Relaxed point defects in CBe2 (Fm-3m)

Each is one defect in a periodic cell, named by the atoms that it adds and removes. Nearby atoms may have rearranged, and its site needn't be the most stable one. Unless it was free, the lattice is the bulk crystal's, which may come from another functional.

One interstitial H atom (Be72C36H, charge +1), loosely relaxed in r2SCAN:
109
Lattice="0 -4.3209 8.6419 8.6419 0 4.3209 -4.3209 8.6419 0" pbc="T T T"
Be -1.088 3.256 1.081
Be -1.083 5.407 1.086
Be 1.112 1.189 1.191
Be -3.212 7.464 1.184
C 2.14 0.004 2.167
C -0.003 2.173 2.172
C -2.164 4.322 2.159
C 2.155 4.328 2.164
C -0.007 6.492 2.162
Be 5.397 1.076 3.246
Be -1.083 3.248 3.245
Be 3.235 3.236 3.244
Be -3.239 5.398 3.235
Be -1.084 5.406 3.242
Be 1.075 5.408 3.245
Be 3.231 5.389 3.242
Be 1.074 7.567 3.246
Be 1.069 -1.074 3.281
Be -1.089 1.082 3.258
Be 1.071 1.083 3.288
Be 3.237 1.082 3.252
Be 1.079 3.251 3.252
Be -1.082 7.564 3.251
C -0.006 0.005 4.334
C 4.316 0.001 4.325
C 8.583 0.002 4.324
C 2.153 2.162 4.329
C 6.486 2.158 4.324
C -0.005 4.328 4.324
C 4.315 4.312 4.322
C -2.167 6.486 4.325
C 2.164 6.487 4.324
Be 1.081 -1.069 5.415
Be 3.237 -1.076 5.409
Be 5.397 -1.077 5.405
Be -1.084 1.087 5.413
Be 1.075 1.089 5.421
Be 3.237 1.082 5.41
Be 5.394 1.075 5.403
Be 7.552 1.111 5.435
Be -1.083 3.246 5.4
Be 1.075 3.248 5.408
Be 3.233 3.235 5.403
Be 5.396 3.228 5.402
Be -3.25 5.402 5.367
Be -1.082 5.409 5.4
Be 1.074 5.404 5.406
Be 3.232 5.387 5.4
Be 5.39 5.364 5.397
Be 3.23 7.532 5.433
C 4.315 -2.158 6.487
C -0.002 -2.149 6.479
C 2.155 0.008 6.49
C 6.486 0.001 6.483
C -0.009 2.171 6.49
C 4.319 2.16 6.482
C -2.179 4.326 6.485
C 2.156 4.325 6.483
C 4.317 6.475 6.491
Be 1.11 -3.135 7.466
Be -3.218 3.147 7.467
Be -1.087 -1.064 7.57
Be 3.241 -1.068 7.566
Be 5.396 -1.079 7.566
Be 7.554 -1.076 7.58
Be 1.071 -1.035 7.573
Be -1.085 1.087 7.566
Be 1.079 1.102 7.571
Be 3.238 1.086 7.564
Be 5.396 1.083 7.563
Be 3.238 3.244 7.557
Be 5.397 3.239 7.55
Be -1.073 3.25 7.568
Be 1.079 3.25 7.565
Be -1.071 5.406 7.568
Be 1.082 5.408 7.565
Be 3.236 5.4 7.561
C 2.141 -2.154 8.647
C 6.479 -2.157 8.646
C -0.006 0.015 8.647
C 4.318 0.002 8.644
C -2.181 2.164 8.646
C 2.158 2.17 8.645
C 6.478 2.164 8.643
C -0.006 4.327 8.647
C 4.318 4.324 8.636
H -3.299 4.334 8.654
Be 3.251 -3.238 9.726
Be 5.4 -3.234 9.725
Be 3.239 -1.071 9.727
Be 5.397 -1.079 9.725
Be 7.556 -1.074 9.729
Be 1.072 -1.035 9.728
Be 1.077 1.101 9.728
Be 3.239 1.084 9.721
Be 5.4 1.077 9.719
Be -1.073 3.249 9.725
Be 1.081 3.249 9.727
Be 3.234 3.247 9.708
Be 5.394 3.245 9.687
Be 3.236 5.404 9.712
C 4.315 -2.163 10.805
C 6.476 0 10.809
C 4.318 2.155 10.796
C 2.166 4.325 10.808
Be 7.552 -3.209 11.856
Be 5.395 -1.092 11.881
Be 5.391 1.044 11.885
Be 3.231 3.212 11.853

One interstitial H atom (Be72C36H, charge -1), loosely relaxed in r2SCAN:
109
Lattice="0 -4.3209 8.6419 8.6419 0 4.3209 -4.3209 8.6419 0" pbc="T T T"
Be 1.105 1.107 1.109
Be -1.089 3.235 1.081
Be -1.081 5.398 1.076
Be -3.244 7.556 1.078
C 2.155 -0.067 2.158
C -0.07 2.16 2.159
H 2.161 2.163 2.158
C -2.169 4.326 2.158
C -0.004 6.479 2.157
Be 1.076 -1.089 3.235
Be -1.093 1.082 3.235
Be 1.094 1.1 3.221
Be 3.202 1.108 3.204
Be 5.399 1.081 3.234
Be -1.086 3.239 3.237
Be 1.102 3.21 3.209
Be 3.209 3.21 3.207
Be -3.245 5.4 3.239
Be -1.082 5.398 3.238
Be 1.081 5.405 3.234
Be 3.235 5.403 3.236
Be -1.087 7.557 3.235
Be 1.073 7.56 3.239
C -0.003 -0.001 4.318
C 4.316 -0.002 4.318
C 6.477 2.158 4.318
C -0.003 4.318 4.317
C 4.316 4.319 4.316
C -2.166 6.474 4.325
C 2.158 6.484 4.323
C 4.318 8.639 4.319
C 2.156 2.157 4.383
Be 1.077 -1.08 5.397
Be 3.238 -1.082 5.396
Be 5.4 -1.085 5.399
Be -1.08 1.079 5.399
Be 1.08 1.081 5.406
Be 3.236 1.081 5.4
Be 5.396 1.076 5.396
Be 7.556 1.082 5.402
Be -1.083 3.238 5.397
Be 1.079 3.236 5.402
Be 3.235 3.236 5.399
Be 5.396 3.239 5.396
Be -3.244 5.397 5.401
Be -1.081 5.397 5.397
Be 1.077 5.397 5.393
Be 3.238 5.4 5.396
Be 5.395 5.401 5.397
Be 3.236 7.56 5.397
C -0.012 -2.164 6.474
C 2.156 -0.002 6.478
C 6.474 -0.006 6.48
C -0.008 2.161 6.483
C 4.324 2.16 6.482
C -2.165 4.314 6.475
C 2.157 4.324 6.481
C 0.001 6.477 6.473
C 4.31 6.477 6.478
Be 1.077 -3.241 7.558
Be -1.083 -1.081 7.559
Be 1.077 -1.086 7.554
Be 3.233 -1.084 7.553
Be 5.393 -1.082 7.558
Be 7.559 -1.08 7.557
Be -1.087 1.08 7.557
Be 1.076 1.078 7.561
Be 3.236 1.076 7.558
Be 5.395 1.077 7.561
Be -3.246 3.237 7.559
Be -1.085 3.24 7.563
Be 1.072 3.241 7.558
Be 3.236 3.24 7.556
Be 5.397 3.237 7.558
Be -1.087 5.403 7.551
Be 1.075 5.4 7.558
Be 3.233 5.403 7.554
C 2.156 -2.162 8.572
C 6.482 -2.162 8.633
C -0.004 -0.002 8.639
C 4.316 -0.004 8.638
C -2.166 2.154 8.633
C 2.157 2.164 8.631
C 6.473 2.158 8.644
C -0.006 4.32 8.639
C 4.317 4.319 8.638
Be 3.215 -3.221 9.741
Be 5.401 -3.243 9.72
Be 1.103 -1.108 9.745
Be 3.209 -1.113 9.743
Be 5.402 -1.085 9.72
Be 7.558 -1.081 9.716
Be 1.079 1.083 9.722
Be 3.237 1.082 9.72
Be 5.395 1.075 9.719
Be -1.089 3.23 9.723
Be 1.074 3.24 9.718
Be 3.237 3.236 9.717
Be 5.4 3.235 9.723
Be 3.237 5.4 9.719
C 4.385 -2.164 10.797
C 6.481 0.002 10.797
C 2.157 0.065 10.798
C 4.324 2.161 10.799
C 2.161 4.312 10.798
Be 7.557 -3.244 11.881
Be 5.4 -1.087 11.874
Be 5.398 1.077 11.88
Be 3.238 3.237 11.879
